Relaxed point defects in InZr2N (R-3m)

Each is one defect in a periodic cell, named by the atoms that it adds and removes. Nearby atoms may have rearranged, and its site needn't be the most stable one. Unless it was free, the lattice is the bulk crystal's, which may come from another functional.

One N vacancy (In12N11Zr24), relaxed in r2SCAN:
47
Lattice="4.9243 -8.5291 0 1.6414 6.6337 7.4903 -3.2828 -7.5814 7.4903" pbc="T T T"
Zr 3.293 -7.587 2.492
Zr 1.623 -4.749 2.514
Zr 0 -1.884 2.492
N 4.925 -6.635 3.745
N 3.283 -3.791 3.745
N 1.641 -0.947 3.745
N 3.292 -9.471 3.778
N 1.677 -6.631 3.756
N 0.02 -3.761 3.756
Zr 3.285 -11.393 4.986
Zr 1.625 -8.517 4.986
Zr 3.296 -5.679 5.005
Zr 0.063 -5.65 5.015
Zr 1.654 -2.835 5.005
Zr 4.942 -2.833 4.976
Zr 0.004 0.002 5.008
Zr 3.273 0.006 4.999
Zr 1.642 2.832 4.999
In 1.621 -10.436 7.474
In 0.001 -7.585 7.497
In 3.282 -7.578 7.484
In -1.644 -4.736 7.497
In 1.661 -4.727 7.507
In 4.933 -4.726 7.488
In 0.003 -1.898 7.484
In 3.298 -1.894 7.488
In 6.563 -1.897 7.486
In 1.644 0.949 7.495
In 4.91 0.946 7.492
In 3.274 3.779 7.492
Zr 1.629 -12.327 9.976
Zr -0.013 -9.484 9.976
Zr 3.22 -9.513 9.966
Zr -1.645 -6.636 9.973
Zr 1.658 -6.646 9.995
Zr -0.002 -3.77 9.995
Zr 3.301 -3.78 9.984
Zr 1.694 -0.97 9.992
Zr 0.007 1.952 9.992
N 1.606 -8.531 11.225
N -0.01 -5.692 11.203
N 3.267 -5.659 11.235
N -1.661 -2.873 11.225
N 1.657 -2.87 11.235
Zr 3.23 -7.559 12.479
Zr 1.624 -4.749 12.487
Zr -0.007 -1.952 12.479
